Relaxed structures: R-3m SrCN2(01-12) on P63/mmc WSe2(0001)

4 cells of SrCN2(01-12) on 10 of WSe2(0001), with [01-1-1] along [1-100]; the film is strained by +4.3% and +3.3% in the plane and −3.3% along its normal. The learned potential PET-MAD placed the film on the substrate, for up to three pairs of terminations. DFT then relaxed up to 6 Å on each side of the interface, with the rest of the substrate held and the rest of the film rigid, and the same atoms of each slab alone.

The interface (24 C, 48 N, 80 Se, 24 Sr and 40 W atoms), relaxed in r2SCAN+rVV10:
216
Lattice="0 5.7146 0 -16.4966 0 0 0 0 56" pbc="T T F"
Se -14.841 0.946 7.317
Se -11.541 0.946 7.317
Se -8.242 0.946 7.317
Se -4.942 0.946 7.317
Se -1.643 0.946 7.317
Se -16.49 3.803 7.317
Se -13.191 3.803 7.317
Se -9.892 3.803 7.317
Se -6.592 3.803 7.317
Se -3.293 3.803 7.317
W -16.493 1.898 8.981
W -13.194 1.898 8.981
W -9.894 1.898 8.981
W -6.595 1.898 8.981
W -3.296 1.898 8.981
W -14.843 4.755 8.981
W -11.544 4.755 8.981
W -8.245 4.755 8.981
W -4.945 4.755 8.981
W -1.646 4.755 8.981
Se -14.843 0.945 10.641
Se -11.544 0.945 10.641
Se -8.245 0.945 10.641
Se -4.945 0.945 10.641
Se -1.646 0.945 10.641
Se -16.493 3.803 10.641
Se -13.193 3.803 10.641
Se -9.894 3.803 10.641
Se -6.595 3.803 10.641
Se -3.296 3.803 10.641
Se -13.197 1.905 13.957
Se -9.898 1.905 13.957
Se -6.599 1.905 13.957
Se -3.299 1.905 13.957
Se 0 1.905 13.957
Se -14.847 4.762 13.957
Se -11.548 4.762 13.957
Se -8.248 4.762 13.957
Se -4.949 4.762 13.957
Se -1.65 4.762 13.957
W -14.847 0.952 15.624
W -11.548 0.952 15.624
W -8.248 0.952 15.624
W -4.949 0.952 15.624
W -1.65 0.952 15.624
W -13.197 3.81 15.624
W -9.898 3.81 15.624
W -6.599 3.81 15.624
W -3.299 3.81 15.624
W 0 3.81 15.624
Se -13.197 1.905 17.29
Se -9.898 1.905 17.29
Se -6.599 1.905 17.29
Se -3.299 1.905 17.29
Se 0 1.905 17.29
Se -14.847 4.762 17.29
Se -11.548 4.762 17.29
Se -8.248 4.762 17.29
Se -4.949 4.762 17.29
Se -1.65 4.762 17.29
Se -14.847 0.952 20.499
Se -11.548 0.952 20.499
Se -8.248 0.952 20.499
Se -4.949 0.952 20.499
Se -1.65 0.952 20.499
Se -13.197 3.81 20.499
Se -9.898 3.81 20.499
Se -6.599 3.81 20.499
Se -3.299 3.81 20.499
Se 0 3.81 20.499
W -13.197 1.905 22.165
W -9.898 1.905 22.165
W -6.599 1.905 22.165
W -3.299 1.905 22.165
W 0 1.905 22.165
W -14.847 4.762 22.165
W -11.548 4.762 22.165
W -8.248 4.762 22.165
W -4.949 4.762 22.165
W -1.65 4.762 22.165
Se -14.847 0.952 23.831
Se -11.548 0.952 23.831
Se -8.248 0.952 23.831
Se -4.949 0.952 23.831
Se -1.65 0.952 23.831
Se -13.197 3.81 23.831
Se -9.898 3.81 23.831
Se -6.599 3.81 23.831
Se -3.299 3.81 23.831
Se 0 3.81 23.831
Se -16.493 1.884 27.106
Se -13.199 1.89 27.13
Se -9.916 1.89 27.13
Se -6.622 1.884 27.106
Se -3.309 1.881 27.09
Se -14.845 4.747 27.113
Se -11.558 4.748 27.131
Se -8.27 4.747 27.113
Se -4.966 4.743 27.082
Se -1.652 4.743 27.082
W -3.309 3.798 28.744
W -14.852 0.928 28.785
W -11.558 0.931 28.8
W -8.263 0.928 28.784
W -4.961 0.923 28.755
W -1.658 0.923 28.756
W -13.208 3.798 28.796
W -9.907 3.798 28.796
W -6.607 3.799 28.764
W -0.012 3.799 28.765
Se -6.595 1.89 30.422
Se -3.31 1.889 30.402
Se -0.024 1.89 30.423
Se -4.949 4.741 30.426
Se -1.67 4.741 30.426
Se -13.214 1.892 30.457
Se -9.901 1.892 30.456
Se -14.873 4.74 30.459
Se -11.557 4.739 30.477
Se -8.242 4.74 30.458
N -13.6 0.186 33.517
N -9.498 0.186 33.518
N -5.373 0.175 33.575
N -1.228 0.176 33.574
C -13.607 4.681 33.638
C -9.491 4.68 33.638
Sr -3.3 1.748 33.74
Sr -15.668 1.762 33.701
Sr -11.549 1.778 33.653
Sr -7.429 1.761 33.703
C -5.367 4.668 33.675
C -1.234 4.668 33.674
N -5.359 3.436 33.814
N -1.242 3.437 33.814
N -13.615 3.452 33.799
N -9.482 3.451 33.799
N -11.549 1.998 36.221
N -15.668 2.006 36.261
N -7.429 2.006 36.263
N -3.3 2.013 36.295
Sr -13.606 3.682 36.495
Sr -9.492 3.682 36.495
Sr -5.367 3.688 36.506
Sr -1.234 3.688 36.506
C -15.667 0.815 36.578
C -11.549 0.811 36.555
C -7.431 0.815 36.579
C -3.3 0.818 36.598
N -15.666 5.335 36.881
N -11.549 5.337 36.878
N -7.432 5.335 36.881
N -3.3 5.335 36.884
N -13.611 3.6 39.098
N -9.487 3.6 39.098
N -5.363 3.6 39.098
N -1.239 3.6 39.098
C -13.611 2.434 39.511
C -9.487 2.434 39.511
C -5.363 2.434 39.511
C -1.239 2.434 39.511
Sr -15.673 5.291 39.511
Sr -11.549 5.291 39.511
Sr -7.425 5.291 39.511
Sr -3.301 5.291 39.511
N -13.611 1.267 39.924
N -9.487 1.267 39.924
N -5.363 1.267 39.924
N -1.239 1.267 39.924
N -15.673 5.057 42.114
N -11.549 5.057 42.114
N -7.425 5.057 42.114
N -3.301 5.057 42.114
Sr -13.611 1.034 42.528
Sr -9.487 1.034 42.528
Sr -5.363 1.034 42.528
Sr -1.239 1.034 42.528
C -15.673 3.892 42.528
C -11.549 3.892 42.528
C -7.425 3.892 42.528
C -3.301 3.892 42.528
N -15.673 2.725 42.94
N -11.549 2.725 42.94
N -7.425 2.725 42.94
N -3.301 2.725 42.94
N -13.613 0.999 45.17
N -9.489 0.999 45.17
N -5.365 0.999 45.17
N -1.241 0.999 45.17
C -13.614 5.53 45.505
C -9.49 5.53 45.505
C -5.366 5.53 45.505
C -1.242 5.53 45.505
Sr -15.673 2.662 45.573
Sr -11.549 2.662 45.573
Sr -7.425 2.662 45.573
Sr -3.301 2.662 45.573
N -13.613 4.345 45.838
N -9.489 4.345 45.838
N -5.364 4.345 45.838
N -1.24 4.345 45.838
N -15.673 2.808 48.246
N -11.549 2.808 48.246
N -7.425 2.808 48.246
N -3.3 2.808 48.246
Sr -13.611 4.5 48.398
Sr -9.486 4.5 48.398
Sr -5.362 4.5 48.398
Sr -1.238 4.5 48.398
C -15.673 1.584 48.458
C -11.549 1.584 48.458
C -7.425 1.584 48.458
C -3.3 1.584 48.458
N -15.673 0.37 48.619
N -11.549 0.37 48.619
N -7.425 0.37 48.619
N -3.301 0.37 48.619

The strained slab of R-3m SrCN2(01-12) alone (24 C, 48 N and 24 Sr atoms), relaxed in r2SCAN+rVV10:
96
Lattice="0 5.7146 0 -16.4966 0 0 0 0 28.8" pbc="T T F"
N -13.611 0.173 6.876
N -9.485 0.174 6.864
N -5.36 0.175 6.856
N -1.235 0.173 6.868
C -13.609 4.668 7.009
C -9.485 4.671 7.006
C -5.361 4.672 7
C -1.237 4.67 7.006
Sr -15.671 1.754 7.057
Sr -11.547 1.754 7.059
Sr -7.422 1.756 7.056
Sr -3.299 1.756 7.057
N -13.61 3.439 7.187
N -9.486 3.443 7.189
N -5.36 3.445 7.189
N -1.236 3.442 7.187
N -15.673 1.962 9.613
N -11.548 1.96 9.615
N -7.421 1.958 9.612
N -3.3 1.959 9.613
C -15.671 0.773 9.943
C -11.547 0.771 9.944
C -7.423 0.769 9.944
C -3.299 0.771 9.944
Sr -13.61 3.646 9.866
Sr -9.484 3.644 9.866
Sr -5.361 3.644 9.866
Sr -1.236 3.646 9.865
N -15.672 5.298 10.264
N -11.547 5.296 10.262
N -7.424 5.294 10.262
N -3.3 5.296 10.262
N -13.609 3.556 12.482
N -9.485 3.556 12.482
N -5.361 3.556 12.482
N -1.237 3.556 12.482
C -13.609 2.39 12.896
C -9.485 2.39 12.896
C -5.361 2.39 12.896
C -1.237 2.39 12.896
Sr -15.671 5.247 12.896
Sr -11.547 5.247 12.896
Sr -7.423 5.247 12.896
Sr -3.299 5.247 12.896
N -13.609 1.224 13.308
N -9.485 1.224 13.308
N -5.361 1.224 13.308
N -1.237 1.224 13.308
N -15.671 5.014 15.499
N -11.547 5.014 15.499
N -7.423 5.014 15.499
N -3.299 5.014 15.499
Sr -13.609 0.991 15.912
Sr -9.485 0.991 15.912
Sr -5.361 0.991 15.912
Sr -1.237 0.991 15.912
C -15.671 3.848 15.912
C -11.547 3.848 15.912
C -7.423 3.848 15.912
C -3.299 3.848 15.912
N -15.671 2.682 16.325
N -11.547 2.682 16.325
N -7.423 2.682 16.325
N -3.299 2.682 16.325
N -13.611 0.955 18.555
N -9.487 0.955 18.555
N -5.363 0.955 18.555
N -1.239 0.955 18.555
C -13.612 5.487 18.89
C -9.488 5.487 18.89
C -5.364 5.487 18.89
C -1.24 5.487 18.89
Sr -15.671 2.618 18.958
Sr -11.547 2.618 18.958
Sr -7.423 2.618 18.958
Sr -3.299 2.618 18.958
N -13.611 4.301 19.222
N -9.487 4.301 19.222
N -5.362 4.301 19.222
N -1.238 4.301 19.222
N -15.671 2.764 21.63
N -11.547 2.764 21.63
N -7.423 2.764 21.63
N -3.298 2.764 21.63
C -15.671 1.54 21.843
C -11.547 1.54 21.843
C -7.423 1.54 21.843
C -3.299 1.54 21.843
Sr -13.609 4.457 21.782
Sr -9.485 4.457 21.782
Sr -5.36 4.457 21.782
Sr -1.236 4.457 21.782
N -15.671 0.327 22.004
N -11.547 0.327 22.004
N -7.423 0.327 22.004
N -3.299 0.327 22.004
